Relaxed structures: Fm-3m Au(111) on C2/c Al2Ge2O7(11-1)

14 cells of Au(111) on 2 of Al2Ge2O7(11-1), with [2-1-1] along [101]; the film is strained by +0.2% and −2.9% in the plane and +1.9% along its normal. The learned potential PET-MAD placed the film on the substrate, for up to three pairs of terminations. DFT then relaxed up to 6 Å on each side of the interface, with the rest of the substrate held and the rest of the film rigid, and the same atoms of each slab alone.

The strained slab of Fm-3m Au(111) alone (Au70), relaxed in r2SCAN+rVV10:
70
Lattice="-2.5195 9.4979 0 -10.4957 0 0 0 0 23.04" pbc="T T F"
Au -2.292 0.334 6.702
Au -9.968 1.013 6.702
Au -7.149 1.691 6.703
Au -4.331 2.37 6.702
Au -1.512 3.048 6.702
Au -9.189 3.726 6.702
Au -6.37 4.405 6.702
Au -3.551 5.083 6.702
Au -11.229 5.762 6.702
Au -8.41 6.44 6.702
Au -5.591 7.119 6.702
Au -2.772 7.797 6.702
Au -10.449 8.476 6.702
Au -7.63 9.154 6.702
Au -6.698 0.083 9.137
Au -3.879 0.762 9.137
Au -1.061 1.44 9.137
Au -8.738 2.119 9.137
Au -5.919 2.797 9.137
Au -3.1 3.475 9.137
Au -10.777 4.154 9.137
Au -7.958 4.832 9.137
Au -5.139 5.511 9.137
Au -2.32 6.189 9.137
Au -9.997 6.867 9.137
Au -7.178 7.546 9.137
Au -4.359 8.224 9.137
Au -12.036 8.903 9.137
Au -8.302 0.518 11.522
Au -5.483 1.196 11.522
Au -2.664 1.874 11.522
Au -10.341 2.553 11.522
Au -7.522 3.231 11.522
Au -4.703 3.91 11.522
Au -1.885 4.588 11.522
Au -9.561 5.267 11.522
Au -6.743 5.945 11.522
Au -3.924 6.623 11.522
Au -11.601 7.302 11.522
Au -8.782 7.98 11.522
Au -5.963 8.659 11.522
Au -3.144 9.337 11.522
Au -2.24 0.287 13.943
Au -9.917 0.965 13.943
Au -7.098 1.644 13.943
Au -4.279 2.322 13.943
Au -1.46 3.001 13.943
Au -9.137 3.679 13.943
Au -6.318 4.357 13.943
Au -3.499 5.036 13.943
Au -11.176 5.714 13.943
Au -8.358 6.393 13.943
Au -5.539 7.071 13.943
Au -2.72 7.75 13.943
Au -10.397 8.428 13.943
Au -7.578 9.106 13.943
Au -6.673 0.062 16.427
Au -3.854 0.74 16.427
Au -1.035 1.419 16.427
Au -8.712 2.097 16.427
Au -5.893 2.776 16.427
Au -3.074 3.454 16.427
Au -10.751 4.133 16.427
Au -7.933 4.811 16.427
Au -5.114 5.489 16.427
Au -2.295 6.168 16.427
Au -9.972 6.846 16.427
Au -7.153 7.525 16.427
Au -4.334 8.203 16.427
Au -12.011 8.882 16.427
